Relaxed structures: Pb(111) on Li2SiO3(100) (lithium metasilicate structure)

The metal film is strained to fit the substrate, and the learned potential PET-MAD placed it. DFT then relaxed the substrate's upper half and the film's two nearest planes, with the rest of the film rigid.

The interface (32 Li, 48 O, 36 Pb and 16 Si atoms), relaxed in r2SCAN+rVV10:
132
Lattice="-10.6788 0 0 5.3394 -9.3009 0 0 0 30.313" pbc="T T F"
Li -4.538 -6.996 5.5
Li 0.801 -6.996 5.5
Li -6.14 -4.671 5.5
Li -0.801 -4.671 5.5
Li -4.538 -2.345 5.5
Li 0.801 -2.345 5.5
Li -6.14 -0.02 5.5
Li -0.801 -0.02 5.5
O -4.352 -8.863 5.651
O 0.988 -8.863 5.651
O -6.327 -6.537 5.651
O -0.987 -6.537 5.651
O -4.352 -4.212 5.651
O 0.988 -4.212 5.651
O -6.327 -1.887 5.651
O -0.987 -1.887 5.651
Si -3.597 -9.268 6.988
Si 1.743 -9.268 6.988
O -2.046 -8.6 6.983
O 3.294 -8.6 6.983
Si -1.743 -6.943 6.989
Si 3.597 -6.943 6.989
O -3.294 -6.275 6.983
O 2.046 -6.275 6.983
Si -3.597 -4.618 6.988
Si 1.743 -4.618 6.988
O -7.385 -3.95 6.983
O -2.046 -3.95 6.983
Si -7.082 -2.292 6.989
Si -1.743 -2.292 6.989
O -8.633 -1.625 6.983
O -3.294 -1.625 6.983
O -4.328 -8.89 8.359
O 1.012 -8.89 8.359
O -6.351 -6.565 8.359
O -1.012 -6.565 8.359
O -4.328 -4.24 8.359
O 1.012 -4.24 8.359
O -6.351 -1.914 8.359
O -1.012 -1.914 8.359
Li -0.838 -9.295 8.622
Li 4.501 -9.295 8.622
Li -4.501 -6.97 8.622
Li 0.838 -6.97 8.622
Li -6.178 -4.645 8.622
Li -0.838 -4.645 8.622
Li -4.501 -2.32 8.622
Li 0.838 -2.32 8.622
Li -3.508 -9.29 10.044
Li 1.835 -9.285 10.045
Li -1.832 -6.97 10.042
Li 3.506 -6.974 10.042
Li -3.501 -4.643 10.041
Li 1.833 -4.642 10.041
Li -7.18 -2.306 10.043
Li -1.834 -2.308 10.044
O -1.639 -8.898 10.312
O 3.704 -8.903 10.31
O -3.694 -6.572 10.311
O 1.643 -6.571 10.309
O -6.985 -4.234 10.315
O -1.638 -4.236 10.306
O -9.048 -1.916 10.309
O -3.701 -1.909 10.321
Si -0.924 -9.26 11.694
Si 4.416 -9.269 11.694
O -4.711 -8.604 11.704
O 0.628 -8.598 11.705
Si -4.418 -6.947 11.686
Si 0.924 -6.939 11.689
O -5.968 -6.279 11.682
O -0.627 -6.274 11.693
Si -6.261 -4.623 11.683
Si -0.926 -4.617 11.685
O -4.713 -3.948 11.694
O 0.625 -3.95 11.706
Si -4.422 -2.289 11.694
Si 0.925 -2.293 11.692
O -5.971 -1.62 11.713
O -0.626 -1.626 11.721
O -1.686 -8.835 13.021
O 3.647 -8.848 13.018
O -3.67 -6.528 13.023
O 1.687 -6.522 13.018
O -7.006 -4.226 13.03
O -1.702 -4.218 13.013
O -8.97 -1.889 13.015
O -3.67 -1.886 13.037
Li -1.875 -6.958 13.194
Li 3.479 -6.975 13.191
Li -3.497 -4.657 13.177
Li 1.87 -4.652 13.193
Li -7.184 -2.351 13.186
Li -1.873 -2.35 13.202
Li -8.808 -0.018 13.207
Li -3.477 -0.006 13.196
Pb -4.506 -7.991 16.249
Pb -6.272 -4.918 16.182
Pb -4.458 -1.921 16.163
Pb -0.923 -8.189 16.253
Pb 2.61 -8.057 16.32
Pb -2.67 -4.985 16.323
Pb 0.817 -5.016 16.325
Pb -8.079 -1.891 16.316
Pb -0.902 -1.815 16.317
Pb -2.706 -9.114 18.944
Pb 4.418 -9.067 18.923
Pb -4.499 -5.993 18.923
Pb 2.642 -5.99 18.947
Pb -6.244 -2.934 18.938
Pb -2.717 -2.896 18.934
Pb 0.839 -9.165 18.962
Pb -0.926 -6.061 18.974
Pb 0.848 -2.912 18.955
Pb -6.268 -7.061 21.88
Pb -2.709 -7.061 21.88
Pb 0.851 -7.061 21.88
Pb -8.048 -3.961 21.88
Pb -4.489 -3.961 21.88
Pb -0.929 -3.961 21.88
Pb -9.828 -0.861 21.88
Pb -6.268 -0.861 21.88
Pb -2.709 -0.861 21.88
Pb -4.488 -8.095 24.741
Pb -0.929 -8.095 24.741
Pb 2.631 -8.095 24.741
Pb -6.268 -4.995 24.741
Pb -2.709 -4.995 24.741
Pb 0.851 -4.995 24.741
Pb -8.048 -1.894 24.741
Pb -4.488 -1.894 24.741
Pb -0.929 -1.894 24.741

The substrate's slab alone (32 Li, 48 O and 16 Si atoms), relaxed in r2SCAN+rVV10:
96
Lattice="-10.6788 0 0 5.3394 -9.3009 0 0 0 30.313" pbc="T T F"
Li -4.538 -6.996 5.5
Li 0.801 -6.996 5.5
Li -6.14 -4.671 5.5
Li -0.801 -4.671 5.5
Li -4.538 -2.345 5.5
Li 0.801 -2.345 5.5
Li -6.14 -0.02 5.5
Li -0.801 -0.02 5.5
O -4.352 -8.863 5.651
O 0.988 -8.863 5.651
O -6.327 -6.537 5.651
O -0.987 -6.537 5.651
O -4.352 -4.212 5.651
O 0.988 -4.212 5.651
O -6.327 -1.887 5.651
O -0.987 -1.887 5.651
Si -3.597 -9.268 6.988
Si 1.743 -9.268 6.988
O -2.046 -8.6 6.983
O 3.294 -8.6 6.983
Si -1.743 -6.943 6.989
Si 3.597 -6.943 6.989
O -3.294 -6.275 6.983
O 2.046 -6.275 6.983
Si -3.597 -4.618 6.988
Si 1.743 -4.618 6.988
O -7.385 -3.95 6.983
O -2.046 -3.95 6.983
Si -7.082 -2.292 6.989
Si -1.743 -2.292 6.989
O -8.633 -1.625 6.983
O -3.294 -1.625 6.983
O -4.328 -8.89 8.359
O 1.012 -8.89 8.359
O -6.351 -6.565 8.359
O -1.012 -6.565 8.359
O -4.328 -4.24 8.359
O 1.012 -4.24 8.359
O -6.351 -1.914 8.359
O -1.012 -1.914 8.359
Li -0.838 -9.295 8.622
Li 4.501 -9.295 8.622
Li -4.501 -6.97 8.622
Li 0.838 -6.97 8.622
Li -6.178 -4.645 8.622
Li -0.838 -4.645 8.622
Li -4.501 -2.32 8.622
Li 0.838 -2.32 8.622
Li -3.503 -9.291 10.038
Li 1.836 -9.291 10.038
Li -1.836 -6.966 10.038
Li 3.504 -6.966 10.038
Li -3.503 -4.641 10.038
Li 1.836 -4.641 10.038
Li -7.175 -2.316 10.038
Li -1.836 -2.316 10.038
O -1.641 -8.891 10.306
O 3.698 -8.891 10.306
O -3.697 -6.566 10.306
O 1.642 -6.566 10.306
O -6.981 -4.241 10.306
O -1.641 -4.241 10.306
O -9.036 -1.916 10.306
O -3.697 -1.916 10.306
Si -0.923 -9.268 11.683
Si 4.416 -9.268 11.683
O -4.712 -8.601 11.694
O 0.628 -8.601 11.694
Si -4.416 -6.943 11.683
Si 0.924 -6.943 11.683
O -5.967 -6.276 11.694
O -0.627 -6.276 11.694
Si -6.263 -4.618 11.683
Si -0.923 -4.618 11.683
O -4.712 -3.951 11.694
O 0.628 -3.951 11.694
Si -4.416 -2.292 11.683
Si 0.924 -2.292 11.683
O -5.967 -1.626 11.693
O -0.627 -1.626 11.693
O -1.684 -8.86 13.016
O 3.655 -8.86 13.016
O -3.656 -6.534 13.017
O 1.684 -6.534 13.017
O -7.023 -4.209 13.016
O -1.684 -4.209 13.016
O -8.995 -1.884 13.017
O -3.656 -1.884 13.017
Li -1.869 -6.993 13.169
Li 3.47 -6.993 13.169
Li -3.47 -4.668 13.17
Li 1.869 -4.668 13.17
Li -7.209 -2.343 13.169
Li -1.869 -2.343 13.169
Li -8.81 -0.018 13.17
Li -3.47 -0.018 13.17

The strained film alone (36 Pb atoms), relaxed in r2SCAN+rVV10:
36
Lattice="-10.6788 0 0 5.3394 -9.3009 0 0 0 30.313" pbc="T T F"
Pb -4.507 -8.053 15.461
Pb -0.947 -8.053 15.461
Pb 2.612 -8.053 15.461
Pb -6.287 -4.953 15.461
Pb -2.727 -4.953 15.461
Pb 0.832 -4.953 15.461
Pb -8.067 -1.853 15.461
Pb -4.507 -1.853 15.461
Pb -0.947 -1.853 15.461
Pb -2.724 -9.091 18.122
Pb 0.835 -9.091 18.122
Pb 4.395 -9.091 18.122
Pb -4.504 -5.991 18.122
Pb -0.944 -5.991 18.122
Pb 2.615 -5.991 18.122
Pb -6.284 -2.891 18.122
Pb -2.724 -2.891 18.122
Pb 0.835 -2.891 18.122
Pb -6.283 -7.032 21.038
Pb -2.724 -7.032 21.038
Pb 0.836 -7.032 21.038
Pb -8.063 -3.931 21.038
Pb -4.503 -3.931 21.038
Pb -0.944 -3.931 21.038
Pb -9.843 -0.831 21.038
Pb -6.283 -0.831 21.038
Pb -2.724 -0.831 21.038
Pb -4.503 -8.065 23.898
Pb -0.944 -8.065 23.898
Pb 2.616 -8.065 23.898
Pb -6.283 -4.965 23.898
Pb -2.724 -4.965 23.898
Pb 0.836 -4.965 23.898
Pb -8.063 -1.865 23.898
Pb -4.503 -1.865 23.898
Pb -0.944 -1.865 23.898
